Relaxed structures from a DFT study of the etch step (*Si)Si(OH)3 + HF(g) → *SiH + SiF(OH)3(g) (HF breaking the last Si-Si back bond; once the site has reacted with 2 H2O) on Si(100)-(2×1), with one H on each dimer atom

They can include metastable forms and reference structures, such as a clean host or a free molecule. Learned potentials proposed many of the starting structures, and made any amorphous part.

A slab (FH29O3Si56), relaxed in r2SCAN+rVV10 with the first 32 atoms held:
89
Lattice="10.8715 0 0 0 10.8715 0 0 0 27.5" pbc="T T F"
H 0.806 0.806 6.005
H 6.239 0.804 6
H 1.912 1.912 6.005
H 7.35 1.914 6
H 3.524 3.524 6.005
H 8.957 3.522 6
H 4.63 4.63 6.005
H 10.068 4.632 6
H 0.804 6.239 6
H 6.242 6.242 6.005
H 7.348 7.348 6.005
H 1.914 7.35 6
H 3.522 8.957 6
H 8.959 8.959 6.005
H 4.632 10.068 6
H 10.066 10.066 6.005
Si 0 0 6.928
Si 5.436 0 6.928
Si 2.718 2.718 6.928
Si 8.154 2.718 6.928
Si 0 5.436 6.928
Si 5.436 5.436 6.928
Si 2.718 8.154 6.928
Si 8.154 8.154 6.928
Si 4.077 1.359 8.287
Si 9.513 1.359 8.287
Si 1.359 4.077 8.287
Si 6.795 4.077 8.287
Si 4.077 6.795 8.287
Si 9.513 6.795 8.287
Si 1.359 9.513 8.287
Si 6.795 9.513 8.287
Si 8.129 0.023 9.639
Si 0.002 2.733 9.649
Si 5.447 2.694 9.645
Si 8.174 5.414 9.623
Si 2.693 5.456 9.647
Si 0.027 8.119 9.638
Si 5.414 8.168 9.64
Si 2.729 0.008 9.665
Si 4.077 4.086 10.934
Si 6.811 6.789 10.91
Si 9.523 9.512 10.897
Si 1.402 1.428 11.005
Si 9.507 4.069 11.032
Si 6.779 1.351 11.076
Si 1.345 6.775 11.089
Si 4.061 9.5 11.06
Si 5.471 5.412 12.226
Si 8.156 8.163 12.219
Si 0.015 10.863 12.212
Si 8.17 2.717 12.432
Si 2.765 2.825 12.39
Si 10.812 5.42 12.461
Si 2.712 8.139 12.47
Si 5.406 10.851 12.46
Si 9.536 1.224 13.668
Si 6.77 4.131 13.705
Si 4.21 6.741 13.662
Si 9.413 6.867 13.716
Si 6.84 9.416 13.701
Si 1.284 9.576 13.714
Si 4.032 1.408 13.773
Si 1.288 4.032 13.824
H 3.519 5.678 14.44
Si 0.424 2.108 14.898
Si 7.641 5.941 14.95
Si 5.942 7.644 14.949
Si 10.33 8.676 14.904
Si 8.61 10.349 14.917
Si 2.199 0.484 14.95
Si 5.498 2.706 15.07
H 6.461 1.79 15.751
Si 1.52 5.095 15.908
H 4.79 3.484 16.116
O 2.043 6.676 16.08
H 0.016 2.424 16.304
H 8.01 5.569 16.346
H 1.33 7.292 16.306
H 5.554 8.059 16.324
H 10.685 8.334 16.323
H 8.272 10.737 16.317
H 2.521 0.111 16.358
O 10.85 5.259 16.453
H 10.326 4.464 16.569
O 2.466 4.159 16.838
H 3.313 6.646 17.092
H 3.101 4.61 17.413
F 3.991 6.325 17.684

A slab (FH29O3Si56), relaxed in r2SCAN+rVV10 with the first 32 atoms held:
89
Lattice="10.8715 0 0 0 10.8715 0 0 0 27.5" pbc="T T F"
H 0.806 0.806 6.005
H 6.239 0.804 6
H 1.912 1.912 6.005
H 7.35 1.914 6
H 3.524 3.524 6.005
H 8.957 3.522 6
H 4.63 4.63 6.005
H 10.068 4.632 6
H 0.804 6.239 6
H 6.242 6.242 6.005
H 7.348 7.348 6.005
H 1.914 7.35 6
H 3.522 8.957 6
H 8.959 8.959 6.005
H 4.632 10.068 6
H 10.066 10.066 6.005
Si 0 0 6.928
Si 5.436 0 6.928
Si 2.718 2.718 6.928
Si 8.154 2.718 6.928
Si 0 5.436 6.928
Si 5.436 5.436 6.928
Si 2.718 8.154 6.928
Si 8.154 8.154 6.928
Si 4.077 1.359 8.287
Si 9.513 1.359 8.287
Si 1.359 4.077 8.287
Si 6.795 4.077 8.287
Si 4.077 6.795 8.287
Si 9.513 6.795 8.287
Si 1.359 9.513 8.287
Si 6.795 9.513 8.287
Si 8.129 0.022 9.639
Si 0.001 2.734 9.648
Si 5.448 2.692 9.646
Si 8.178 5.413 9.621
Si 2.692 5.457 9.646
Si 0.026 8.12 9.641
Si 5.414 8.169 9.64
Si 2.729 0.007 9.665
Si 4.081 4.088 10.929
Si 6.819 6.794 10.905
Si 9.523 9.514 10.902
Si 1.4 1.428 11.002
Si 9.509 4.073 11.036
Si 6.78 1.348 11.076
Si 1.344 6.774 11.091
Si 4.054 9.494 11.063
Si 5.477 5.42 12.212
Si 8.155 8.164 12.227
Si 0.016 10.865 12.215
Si 8.174 2.713 12.43
Si 2.76 2.831 12.382
Si 10.814 5.422 12.469
Si 2.708 8.133 12.478
Si 5.405 10.845 12.458
Si 9.54 1.229 13.669
Si 6.779 4.142 13.693
Si 4.212 6.729 13.657
Si 9.416 6.874 13.726
Si 6.833 9.416 13.71
Si 1.273 9.569 13.716
Si 4.016 1.399 13.757
Si 1.287 4.024 13.83
H 3.565 5.623 14.413
Si 2.187 0.481 14.944
Si 0.42 2.116 14.914
Si 5.941 7.628 14.948
Si 10.321 8.686 14.92
Si 8.606 10.358 14.916
Si 5.483 2.716 15.029
Si 7.651 5.936 14.958
O 1.967 6.808 15.715
H 6.393 1.843 15.825
Si 1.534 5.23 15.839
H 4.757 3.539 16.048
H 2.535 0.107 16.347
H 0.028 2.421 16.318
H 1.459 7.381 16.303
H 5.536 8.018 16.33
H 10.654 8.367 16.344
H 8.264 10.762 16.311
H 8.013 5.553 16.351
O 0.048 5.268 16.519
H 3.336 4.092 16.683
O 2.463 4.412 16.948
H 10.728 4.596 17.187
H 1.53 3.717 18.116
F 0.753 3.465 18.6

A slab (FH29O3Si56), relaxed in r2SCAN+rVV10 with the first 32 atoms held:
89
Lattice="10.8715 0 0 0 10.8715 0 0 0 27.5" pbc="T T F"
H 0.806 0.806 6.005
H 6.239 0.804 6
H 1.912 1.912 6.005
H 7.35 1.914 6
H 3.524 3.524 6.005
H 8.957 3.522 6
H 4.63 4.63 6.005
H 10.068 4.632 6
H 0.804 6.239 6
H 6.242 6.242 6.005
H 7.348 7.348 6.005
H 1.914 7.35 6
H 3.522 8.957 6
H 8.959 8.959 6.005
H 4.632 10.068 6
H 10.066 10.066 6.005
Si 0 0 6.928
Si 5.436 0 6.928
Si 2.718 2.718 6.928
Si 8.154 2.718 6.928
Si 0 5.436 6.928
Si 5.436 5.436 6.928
Si 2.718 8.154 6.928
Si 8.154 8.154 6.928
Si 4.077 1.359 8.287
Si 9.513 1.359 8.287
Si 1.359 4.077 8.287
Si 6.795 4.077 8.287
Si 4.077 6.795 8.287
Si 9.513 6.795 8.287
Si 1.359 9.513 8.287
Si 6.795 9.513 8.287
Si 8.13 0.022 9.64
Si 5.449 2.69 9.645
Si 8.18 5.411 9.625
Si 2.69 5.458 9.646
Si 0.025 8.12 9.639
Si 5.414 8.169 9.64
Si 2.726 0.014 9.661
Si 0.001 2.734 9.652
Si 4.069 4.077 10.926
Si 6.818 6.791 10.908
Si 9.521 9.51 10.902
Si 1.398 1.425 11.008
Si 9.513 4.073 11.044
Si 6.782 1.351 11.076
Si 1.34 6.773 11.09
Si 4.062 9.514 11.05
Si 5.485 5.388 12.202
Si 8.16 8.157 12.23
Si 0.016 10.855 12.218
Si 8.174 2.713 12.435
Si 2.763 2.818 12.393
Si 2.701 8.164 12.447
Si 10.819 5.421 12.483
Si 5.408 10.853 12.461
Si 4.233 6.767 13.584
Si 9.537 1.219 13.669
Si 6.769 4.124 13.709
Si 9.422 6.877 13.737
Si 6.848 9.427 13.704
Si 1.272 9.57 13.732
Si 4.031 1.404 13.773
Si 1.299 4.024 13.842
H 3.5 5.745 14.391
Si 0.423 2.101 14.905
Si 7.642 5.936 14.945
Si 5.945 7.639 14.924
Si 8.625 10.341 14.921
Si 2.2 0.48 14.953
Si 10.343 8.663 14.96
Si 5.446 2.75 15.074
H 2.797 6.875 15.671
H 6.371 1.88 15.859
Si 1.481 5.08 15.941
H 4.666 3.581 16.026
O 1.983 6.658 16.141
H 0.004 2.409 16.307
H 7.978 5.566 16.349
H 5.494 8.009 16.299
H 8.256 10.754 16.307
H 2.535 0.108 16.358
O 10.798 5.275 16.427
H 10.676 8.335 16.37
H 10.327 4.476 16.678
O 2.348 4.103 16.916
H 2.614 4.496 17.76
H 2.414 6.702 17.773
F 2.719 6.391 18.615

A slab (FH29O3Si56), relaxed in r2SCAN+rVV10 with the first 32 atoms held:
89
Lattice="10.8715 0 0 0 10.8715 0 0 0 27.5" pbc="T T F"
H 0.806 0.806 6.005
H 6.239 0.804 6
H 1.912 1.912 6.005
H 7.35 1.914 6
H 3.524 3.524 6.005
H 8.957 3.522 6
H 4.63 4.63 6.005
H 10.068 4.632 6
H 0.804 6.239 6
H 6.242 6.242 6.005
H 7.348 7.348 6.005
H 1.914 7.35 6
H 3.522 8.957 6
H 8.959 8.959 6.005
H 4.632 10.068 6
H 10.066 10.066 6.005
Si 0 0 6.928
Si 5.436 0 6.928
Si 2.718 2.718 6.928
Si 8.154 2.718 6.928
Si 0 5.436 6.928
Si 5.436 5.436 6.928
Si 2.718 8.154 6.928
Si 8.154 8.154 6.928
Si 4.077 1.359 8.287
Si 9.513 1.359 8.287
Si 1.359 4.077 8.287
Si 6.795 4.077 8.287
Si 4.077 6.795 8.287
Si 9.513 6.795 8.287
Si 1.359 9.513 8.287
Si 6.795 9.513 8.287
Si 8.131 0.021 9.64
Si 0 2.733 9.65
Si 5.448 2.692 9.645
Si 8.179 5.412 9.619
Si 2.691 5.459 9.647
Si 0.025 8.121 9.642
Si 5.414 8.169 9.64
Si 2.728 0.007 9.666
Si 4.082 4.09 10.927
Si 6.825 6.796 10.9
Si 9.525 9.515 10.907
Si 1.401 1.427 11.004
Si 9.508 4.073 11.035
Si 6.78 1.348 11.074
Si 1.341 6.774 11.093
Si 4.05 9.491 11.063
Si 5.483 5.423 12.204
Si 8.158 8.162 12.229
Si 0.019 10.866 12.224
Si 8.172 2.713 12.429
Si 2.755 2.838 12.381
Si 10.81 5.421 12.47
Si 2.707 8.129 12.482
Si 5.406 10.84 12.452
Si 9.53 1.225 13.674
Si 4.029 1.409 13.745
Si 6.777 4.143 13.69
Si 4.211 6.718 13.652
Si 9.419 6.876 13.732
Si 6.831 9.413 13.707
Si 1.262 9.552 13.729
Si 1.296 4.042 13.836
H 3.585 5.594 14.394
Si 2.178 0.501 14.901
Si 0.412 2.132 14.901
Si 5.935 7.625 14.944
Si 8.606 10.344 14.915
Si 5.48 2.725 15.035
Si 7.648 5.938 14.953
Si 10.323 8.669 14.957
O 1.876 6.831 15.601
H 6.396 1.846 15.82
Si 1.512 5.262 15.848
H 4.741 3.533 16.049
H 2.535 0.193 16.337
H 0.045 2.417 16.324
H 7.998 5.551 16.349
H 5.529 8.016 16.326
H 8.24 10.762 16.301
H 2.01 7.412 16.366
H 10.633 8.367 16.38
O 10.859 5.277 16.458
H 3.337 4.28 16.739
H 10.545 4.453 16.84
O 2.435 4.521 16.974
H 2.475 9.617 16.964
F 2.5 8.795 17.419
